Relaxed surfaces of ScCd2Ag3Sn12Te18 (P2/m)

Miller indices refer to the conventional cell with roughly a = 10.7 Å, b = 13.1 Å, c = 7.6 Å, beta = 90.1°. A slab's termination, or an adsorbate's site, needn't be the most stable one. Unless it was free, the lattice is the bulk crystal's, which may come from another functional.

A (101) slab (6 Ag, 4 Cd, 2 Sc, 24 Sn and 36 Te atoms), relaxed in r2SCAN with the first 36 atoms held:
72
Lattice="13.2 0 0 0 13.2202 0 0 0 24.4832" pbc="T T F"
Te 8.675 0 10.499
Sn 10.871 6.61 10.548
Te 13.175 0 10.649
Ag 6.575 2.215 10.649
Sn 10.863 2.214 10.585
Te 8.646 4.398 10.566
Te 13.175 4.414 10.649
Ag 6.575 6.61 10.649
Te 8.646 8.823 10.566
Te 13.175 8.807 10.649
Ag 6.575 11.005 10.649
Sn 10.863 11.006 10.585
Sn 2.288 2.214 10.712
Te 4.505 4.398 10.731
Sn 2.28 6.61 10.749
Te 4.505 8.823 10.731
Sn 2.288 11.006 10.712
Te 4.476 0 10.798
Te 6.435 2.126 13.726
Sn 8.744 4.419 13.734
Te 6.486 6.61 13.685
Sn 8.744 8.801 13.734
Te 6.435 11.095 13.726
Sn 0.007 0 13.753
Sc 4.367 0 13.766
Sn 8.727 0 13.779
Te 2.3 2.126 13.806
Te 10.967 2.215 13.766
Cd 4.367 4.428 13.766
Sn 13.19 4.419 13.798
Te 2.249 6.61 13.847
Te 10.967 6.61 13.766
Cd 4.367 8.792 13.766
Sn 13.19 8.801 13.798
Te 10.967 11.005 13.766
Te 2.3 11.095 13.806
Te 6.722 2.132 7.386
Te 10.817 6.61 7.437
Te 6.722 11.088 7.386
Te 10.723 2.115 7.478
Te 2.212 2.199 7.522
Te 2.231 6.61 7.506
Te 6.696 6.61 7.541
Te 2.212 11.021 7.522
Te 10.723 11.105 7.478
Sn 0.062 0 7.685
Sc 8.693 0 7.73
Sn 0.106 4.403 7.679
Sn 4.515 4.436 7.745
Cd 8.848 4.44 7.687
Sn 0.106 8.817 7.679
Sn 4.515 8.784 7.745
Cd 8.848 8.78 7.687
Sn 4.577 0 7.765
Te 4.2 0 16.703
Ag 2.051 2.243 16.697
Sn 6.361 2.207 16.691
Sn 11.035 2.206 16.743
Te 4.165 4.387 16.746
Ag 2.108 6.61 16.733
Sn 6.403 6.61 16.652
Te 4.165 8.833 16.746
Ag 2.051 10.977 16.697
Sn 6.361 11.013 16.691
Sn 11.035 11.014 16.743
Te 8.763 0 16.81
Te 8.744 4.426 16.85
Sn 10.983 6.61 16.762
Te 8.744 8.794 16.85
Te 0.133 0 16.862
Te 0.103 4.426 16.872
Te 0.103 8.794 16.872

A (101) slab (6 Ag, 4 Cd, 2 Sc, 24 Sn and 36 Te atoms), relaxed in r2SCAN with the first 18 atoms held:
72
Lattice="13.2 0 0 0 13.2202 0 0 0 27.3209" pbc="T T F"
Te 4.258 0 13.386
Sn 6.455 6.61 13.435
Te 8.759 0 13.536
Ag 2.159 2.215 13.536
Sn 6.447 2.214 13.472
Te 4.23 4.398 13.453
Te 8.759 4.414 13.536
Ag 2.159 6.61 13.536
Te 4.23 8.823 13.453
Te 8.759 8.807 13.536
Ag 2.159 11.005 13.536
Sn 6.447 11.006 13.472
Sn 11.072 2.214 13.599
Te 0.089 4.398 13.618
Sn 11.063 6.61 13.636
Te 0.089 8.823 13.618
Sn 11.072 11.006 13.599
Te 0.06 0 13.685
Te 2.973 0 8.217
Te 2.443 2.226 9.987
Te 2.443 10.994 9.987
Te 2.263 6.61 10.092
Te 11.063 6.61 10.327
Te 6.483 2.129 10.429
Te 11.083 2.211 10.43
Te 6.459 6.61 10.375
Te 11.083 11.009 10.43
Te 6.483 11.091 10.429
Sn 8.716 0 10.536
Sc 4.524 0 10.612
Sn 8.877 4.445 10.626
Cd 4.281 4.577 10.584
Cd 4.281 8.643 10.584
Sn 8.877 8.775 10.626
Sn 13.138 0 10.741
Sn 0.025 4.455 10.699
Sn 0.025 8.765 10.699
Sn 8.789 0 16.585
Te 11.034 2.119 16.658
Te 11.068 6.61 16.689
Te 11.034 11.101 16.658
Te 6.513 2.2 16.806
Te 2.033 6.61 16.825
Te 6.513 11.02 16.806
Te 1.803 2.157 16.938
Sn 4.292 4.422 16.865
Te 6.535 6.61 16.897
Sn 4.292 8.798 16.865
Te 1.803 11.063 16.938
Sn 4.223 0 17.03
Sn 8.802 4.375 17.091
Sn 8.802 8.845 17.091
Sc 12.949 0 17.247
Cd 13.073 4.485 17.17
Cd 13.073 8.735 17.17
Ag 11.128 2.371 19.519
Ag 11.128 10.849 19.519
Ag 10.704 6.61 19.707
Sn 6.496 2.235 19.788
Sn 1.939 6.61 19.814
Sn 6.496 10.985 19.788
Te 4.209 0 19.935
Sn 1.857 2.222 19.895
Te 4.431 4.316 19.933
Sn 6.549 6.61 19.866
Te 4.431 8.904 19.933
Sn 1.857 10.998 19.895
Te 8.971 4.246 19.998
Te 8.971 8.974 19.998
Te 12.702 0 20.066
Te 12.98 4.562 20.062
Te 12.98 8.658 20.062

A (110) slab (6 Ag, 4 Cd, 2 Sc, 24 Sn and 36 Te atoms), relaxed in r2SCAN with the first 34 atoms held:
72
Lattice="7.6407 0 0 0.0111 17.0529 0 0 0 30.4222" pbc="T T F"
Te 6.424 9.503 11.698
Sn 5.096 12.474 11.714
Sn 2.567 1.134 11.787
Te 1.239 4.105 11.803
Sc 0.011 6.804 11.75
Te 3.837 15.33 11.75
Te 2.496 7.832 13.011
Sn 1.302 10.708 13.035
Ag 3.831 5.087 13.15
Te 0.017 13.628 13.138
Te 5.096 2.358 13.255
Sn 6.407 16.555 13.253
Te 6.424 6.207 14.383
Cd 0.011 3.371 14.547
Sn 5.142 9.056 14.514
Te 3.837 11.924 14.526
Te 1.302 0.617 14.622
Sn 2.578 14.789 14.555
Te 2.567 4.432 15.801
Sn 1.302 7.274 15.833
Ag 3.831 1.68 15.925
Te 0.017 10.206 15.925
Sn 6.372 13.138 16.018
Te 5.107 15.98 16.05
Te 6.361 2.742 17.229
Sn 5.096 5.623 17.296
Te 3.837 8.489 17.325
Sn 2.532 11.356 17.337
Cd 0.022 17.041 17.304
Te 1.25 14.205 17.468
Te 2.567 1.001 18.596
Sn 1.267 3.857 18.598
Te 0.017 6.784 18.713
Ag 3.843 15.326 18.701
Te 5.358 9.463 7.506
Te 2.691 14.439 7.523
Te 7.575 3.427 7.605
Sn 1.257 0.726 7.742
Sn 6.353 6.553 7.863
Ag 4.014 11.982 7.934
Te 3.768 1.639 8.948
Te 6.483 13.082 8.939
Sn 4.918 15.726 8.922
Sn 2.27 4.494 8.998
Te 1.211 7.397 9.121
Cd 7.553 10.286 9.075
Ag 4.064 8.621 9.898
Sn 1.345 14.084 10.129
Te 2.475 11.135 10.237
Sn 6.35 2.96 10.371
Te 0.089 17.041 10.351
Te 5.171 5.845 10.488
Sn 6.334 9.721 18.827
Te 5.247 12.553 18.81
Te 1.303 10.876 20.038
Te 3.799 5.012 20.114
Sn 5.078 2.166 20.165
Te 6.431 16.187 20.2
Sn 2.556 7.99 20.327
Sc 0.022 13.475 20.318
Te 2.67 14.629 21.263
Sn 1.468 0.553 21.357
Te 0.122 3.355 21.495
Sn 6.539 6.533 21.531
Te 5.039 9.21 21.556
Ag 4.702 12.641 21.593
Cd 7.601 10.209 22.603
Sn 2.579 4.278 22.713
Sn 4.962 15.71 22.722
Te 3.93 1.595 22.895
Te 1.214 7.719 23.029
Te 6.971 12.905 23.088

A (010) slab (3 Ag, 2 Cd, 1 Sc, 12 Sn and 18 Te atoms), relaxed in r2SCAN with the first 12 atoms held:
36
Lattice="7.6407 0 0 0.0111 10.7717 0 0 0 25.9381" pbc="T T F"
Sc 0 0 11.878
Te 2.485 1.627 11.878
Sn 5.131 3.566 11.878
Te 0.006 5.386 11.878
Sn 2.521 7.206 11.878
Te 5.167 9.145 11.878
Te 6.413 1.664 14.004
Te 1.239 9.108 14.004
Ag 3.82 0 14.093
Sn 1.291 3.462 14.092
Te 3.826 5.386 14.093
Sn 6.361 7.309 14.092
Te 2.014 1.82 6.98
Te 5.638 8.951 6.98
Te 0.006 5.386 7.435
Cd 0 0 7.598
Sn 5.258 3.566 7.56
Sn 2.394 7.206 7.56
Ag 3.82 0 7.714
Te 3.826 5.386 9.404
Sn 1.24 3.39 9.451
Sn 6.412 7.382 9.451
Te 6.299 1.716 9.672
Te 1.353 9.056 9.672
Te 2.399 1.754 16.359
Te 5.253 9.017 16.359
Te 0.006 5.386 16.528
Sn 5.012 3.547 16.606
Sn 2.64 7.225 16.606
Cd 0 0 17.022
Ag 3.82 0 18.219
Sn 1.281 3.508 18.462
Sn 6.371 7.263 18.462
Te 3.826 5.386 18.629
Te 6.055 1.691 18.671
Te 1.597 9.081 18.671

A (001) slab (6 Ag, 4 Cd, 2 Sc, 24 Sn and 36 Te atoms), relaxed in r2SCAN with the first 30 atoms held:
72
Lattice="10.7717 0 0 0 13.2202 0 0 0 30.1403" pbc="T T F"
Te 1.637 0 12.446
Sn 7.217 0 12.476
Te 1.652 4.398 12.518
Sn 7.229 4.419 12.523
Te 1.652 8.823 12.518
Sn 7.229 8.801 12.523
Ag 0.012 2.215 13.784
Te 5.398 2.215 13.784
Ag 0.012 6.61 13.784
Te 5.398 6.61 13.784
Ag 0.012 11.005 13.784
Te 5.398 11.005 13.784
Sn 3.566 4.419 15.044
Te 9.143 4.398 15.05
Sn 3.566 8.801 15.044
Te 9.143 8.823 15.05
Sn 3.579 0 15.091
Te 9.158 0 15.121
Sn 7.324 2.214 16.317
Te 1.696 6.61 16.312
Sn 7.324 11.006 16.317
Te 1.679 2.126 16.374
Sn 7.339 6.61 16.352
Te 1.679 11.095 16.374
Sc 0.016 0 17.604
Te 5.402 0 17.604
Cd 0.016 4.428 17.604
Te 5.402 4.414 17.604
Cd 0.016 8.792 17.604
Te 5.402 8.807 17.604
Te 9.246 0 7.365
Sn 3.491 0 7.572
Sn 7.449 2.039 8.534
Sn 7.449 11.181 8.534
Te 1.83 2.105 8.638
Te 1.422 6.61 8.606
Te 1.83 11.115 8.638
Sn 7.055 6.61 8.928
Sc 0.143 0 9.698
Te 5.591 0 9.791
Te 5.402 4.45 9.973
Te 5.402 8.77 9.973
Cd 0.107 4.595 10.08
Cd 0.107 8.625 10.08
Te 9.198 2.257 10.884
Te 9.198 10.963 10.884
Sn 3.416 6.61 10.962
Sn 3.354 2.269 11.248
Te 8.943 6.61 11.226
Sn 3.354 10.951 11.248
Te 9.057 2.111 18.772
Sn 3.648 6.61 18.777
Te 9.192 6.61 18.834
Te 9.057 11.109 18.772
Sn 3.598 2.266 19.042
Sn 3.598 10.954 19.042
Sn 7.155 0 20.006
Te 1.517 0 20.155
Te 1.875 4.531 20.156
Te 1.875 8.69 20.156
Sn 7.476 4.271 20.512
Sn 7.476 8.949 20.512
Ag 0.178 2.316 21.077
Ag 0.178 10.905 21.077
Te 5.411 6.61 21.435
Te 5.424 2.275 21.531
Te 5.424 10.945 21.531
Ag 9.869 6.61 21.768
Sn 3.686 4.422 22.476
Sn 3.686 8.798 22.476
Te 9.439 4.038 22.603
Te 9.439 9.182 22.603
